Relaxed surfaces of BeSiN2 (Pna21)

Miller indices refer to the conventional cell with roughly a = 5.0 Å, b = 5.7 Å, c = 4.7 Å. A slab's termination, or an adsorbate's site, needn't be the most stable one. Unless it was free, the lattice is the bulk crystal's, which may come from another functional.

A (010) slab (12 Be, 24 N and 12 Si atoms), relaxed in r2SCAN+rVV10 with the first 24 atoms held:
48
Lattice="4.6678 0 0 0 4.9654 0 0 0 29.5214" pbc="T T F"
N 1.767 0.419 11.193
Be 4.664 0.412 11.178
Si 2.329 2.06 11.177
N 4.077 2.089 11.162
N 1.767 2.902 12.594
Be 4.664 2.894 12.609
Si 2.329 4.542 12.61
N 4.077 4.572 12.626
N 1.743 0.394 14.029
Si 4.663 0.423 14.044
Be 2.33 2.071 14.045
N 4.1 2.063 14.06
N 1.743 2.876 15.493
Si 4.663 2.906 15.477
N 4.1 4.546 15.461
Be 2.33 4.554 15.476
N 1.767 0.419 16.927
Be 4.664 0.412 16.912
Si 2.329 2.06 16.911
N 4.077 2.089 16.896
N 1.767 2.902 18.328
Be 4.664 2.894 18.343
Si 2.329 4.542 18.344
N 4.077 4.572 18.36
N 1.683 2.866 6.859
N 4.047 4.512 6.93
Be 0.116 3.014 7.058
Si 2.412 4.298 7.109
Be 2.32 2.039 8.224
N 1.735 0.406 8.264
Si 4.653 0.429 8.273
N 4.093 2.063 8.315
Si 4.664 2.907 9.747
N 4.107 4.555 9.727
N 1.743 2.875 9.763
Be 2.335 4.548 9.772
Be 2.335 2.066 19.75
N 1.743 0.392 19.758
Si 4.664 0.425 19.775
N 4.107 2.072 19.795
Si 4.653 2.912 21.249
N 4.093 4.546 21.207
N 1.735 2.888 21.258
Be 2.32 4.522 21.298
Si 2.412 1.815 22.413
Be 0.116 0.531 22.464
N 4.047 2.029 22.591
N 1.683 0.383 22.662

A (120) slab (32 Be, 64 N and 32 Si atoms), relaxed in r2SCAN+rVV10 with the first 48 atoms held:
128
Lattice="4.6678 0 0 0 11.4672 0 0 0 31.9743" pbc="T T F"
Si 2.329 1.425 12.672
N 4.077 1.443 12.7
Si 2.329 4.291 12.672
N 4.077 4.325 12.673
Be 2.33 7.169 12.677
N 4.1 7.17 12.66
Be 2.33 10.034 12.679
N 4.1 10.02 12.688
N 1.743 1.423 14.309
Si 4.663 1.441 14.337
N 1.767 4.313 14.321
Be 4.664 4.299 14.33
N 1.767 7.163 14.349
Be 4.664 7.164 14.332
N 1.743 10.008 14.335
Si 4.663 10.041 14.336
N 4.1 0.003 15.142
Be 2.33 0.002 15.159
Be 2.33 2.867 15.162
N 4.1 2.853 15.171
Si 2.329 5.725 15.155
N 4.077 5.743 15.183
Si 2.329 8.591 15.155
N 4.077 8.625 15.156
N 1.743 2.841 16.818
Si 4.663 2.874 16.819
N 1.743 5.723 16.791
Si 4.663 5.741 16.82
N 1.767 8.613 16.803
Be 4.664 8.599 16.813
N 1.767 11.463 16.832
Be 4.664 11.464 16.815
Si 2.329 1.424 17.638
N 4.077 1.458 17.639
Be 2.33 4.302 17.642
N 4.1 4.303 17.625
Be 2.33 7.167 17.645
Si 2.329 10.025 17.637
N 4.1 7.153 17.654
N 4.077 10.043 17.666
N 1.767 1.445 19.286
Be 4.664 1.431 19.295
N 1.767 4.296 19.315
Be 4.664 4.297 19.298
N 1.743 7.141 19.301
Si 4.663 7.174 19.302
N 1.743 10.023 19.274
Si 4.663 10.041 19.303
N 1.764 0.001 6.848
N 1.707 2.871 6.898
N 1.733 8.575 6.914
N 1.701 5.72 6.954
Si 0.174 0.045 7.092
Be 0.158 2.885 7.111
Be 0.115 5.705 7.149
Si 0.12 8.609 7.158
Be 2.332 1.475 7.451
Be 2.324 10.075 7.515
N 4.043 10.056 7.542
Si 2.293 4.242 7.621
Si 2.296 7.122 7.648
N 4.05 7.171 7.624
N 4.084 1.442 7.692
N 4.067 4.315 7.721
N 1.78 7.187 9.346
N 1.72 1.418 9.419
Si 4.666 1.461 9.386
Si 0.013 4.305 9.376
N 1.753 4.304 9.353
Be 0.03 7.148 9.435
N 1.748 10.033 9.392
Be 0.03 10.056 9.492
Si 2.306 0.007 10.181
N 4.064 0.023 10.177
Be 2.311 2.878 10.176
N 4.086 2.879 10.177
Be 2.326 5.717 10.18
N 4.107 5.729 10.203
Si 2.323 8.599 10.179
N 4.084 8.613 10.207
N 1.769 0.004 11.848
Be 0 2.866 11.85
N 1.747 8.587 11.823
Be 0.001 0.006 11.856
N 1.764 2.865 11.877
Si 0 5.738 11.858
N 1.746 5.713 11.858
Si 0.001 8.606 11.866
Si 2.335 2.86 20.109
Si 2.334 5.728 20.116
N 4.08 5.753 20.117
Be 2.334 8.6 20.125
N 4.098 8.601 20.098
Be 2.334 11.459 20.118
N 4.103 11.462 20.126
N 4.081 2.879 20.151
N 1.75 2.852 21.767
Si 4.657 2.867 21.796
N 1.773 5.737 21.771
Be 4.66 5.748 21.795
N 1.753 8.587 21.798
Be 4.645 8.587 21.799
N 1.73 11.443 21.798
Si 4.64 11.458 21.793
Be 2.364 1.41 22.482
Be 2.364 4.318 22.539
N 4.082 1.432 22.582
N 4.113 4.278 22.628
Si 2.347 7.161 22.598
N 4.087 7.161 22.621
Si 2.332 10.005 22.588
N 4.054 10.048 22.556
Si 4.63 4.344 24.326
N 1.733 7.15 24.253
N 1.75 10.024 24.283
N 1.709 1.41 24.432
N 1.716 4.295 24.351
Si 4.627 7.224 24.353
Be 4.658 1.39 24.459
Be 4.666 9.99 24.524
Si 2.454 2.857 24.816
Be 2.449 5.761 24.825
Be 2.492 8.58 24.863
Si 2.507 11.42 24.882
N 4.035 5.746 25.021
N 4.066 2.89 25.061
N 4.041 8.595 25.076
N 4.098 11.464 25.126

A (100) slab (20 Be, 40 N and 20 Si atoms), relaxed in r2SCAN+rVV10 with the first 32 atoms held:
80
Lattice="4.6678 0 0 0 5.734 0 0 0 36.9104" pbc="T T F"
Si 2.329 0.717 14.308
N 4.077 0.701 14.338
Be 2.33 3.585 14.319
N 4.1 3.6 14.312
Be 4.664 2.149 15.143
N 1.743 5.033 15.125
N 1.767 2.134 15.151
Si 4.663 5.017 15.154
Si 2.329 2.15 16.791
N 4.077 2.166 16.82
Be 2.33 5.016 16.802
N 4.1 5.001 16.794
N 1.767 0.733 17.633
Be 4.664 0.718 17.626
N 1.743 3.568 17.607
Si 4.663 3.584 17.637
Si 2.329 0.717 19.273
N 4.077 0.701 19.303
Be 2.33 3.585 19.285
N 4.1 3.6 19.277
N 1.767 2.134 20.116
Be 4.664 2.149 20.108
N 1.743 5.033 20.09
Si 4.663 5.017 20.12
Si 2.329 2.15 21.756
N 4.077 2.166 21.786
Be 2.33 5.016 21.767
N 4.1 5.001 21.76
N 1.767 0.733 22.599
Be 4.664 0.718 22.591
N 1.743 3.568 22.573
Si 4.663 3.584 22.602
N 4.06 2.169 6.922
N 4.032 5.054 6.899
Si 2.439 2.16 7.124
Be 2.484 5.037 7.11
Be 4.637 0.682 7.558
N 1.708 3.601 7.583
Si 4.615 3.668 7.592
N 1.736 0.73 7.694
N 4.111 3.591 9.328
Si 2.336 0.712 9.38
N 4.065 0.713 9.408
Be 2.365 3.591 9.412
N 1.765 2.141 10.182
Be 4.654 2.158 10.159
N 1.736 5.023 10.152
Si 4.646 5.009 10.172
Si 2.332 2.151 11.831
Be 2.335 5.013 11.846
N 4.101 4.996 11.827
N 4.077 2.167 11.86
N 1.743 3.569 12.642
N 1.767 0.732 12.665
Be 4.661 0.716 12.655
Si 4.661 3.584 12.671
Si 2.327 0.717 24.239
N 4.101 3.599 24.245
N 4.077 0.702 24.268
Be 2.328 3.583 24.256
Be 0.001 2.146 25.065
N 1.767 2.129 25.084
N 1.743 5.034 25.05
Si 4.666 5.018 25.08
Si 2.312 2.142 26.739
N 4.099 5.008 26.728
N 4.07 2.156 26.759
Be 2.32 5.025 26.752
Be 0.031 0.724 27.499
Si 0.003 3.579 27.531
N 1.731 3.58 27.502
N 1.777 0.724 27.582
N 4.07 3.597 29.216
N 4.042 0.734 29.327
Si 2.281 0.801 29.318
Be 2.303 3.549 29.352
Be 0.15 2.17 29.801
Si 0.105 5.027 29.786
N 1.698 2.187 30.011
N 1.726 5.036 29.988
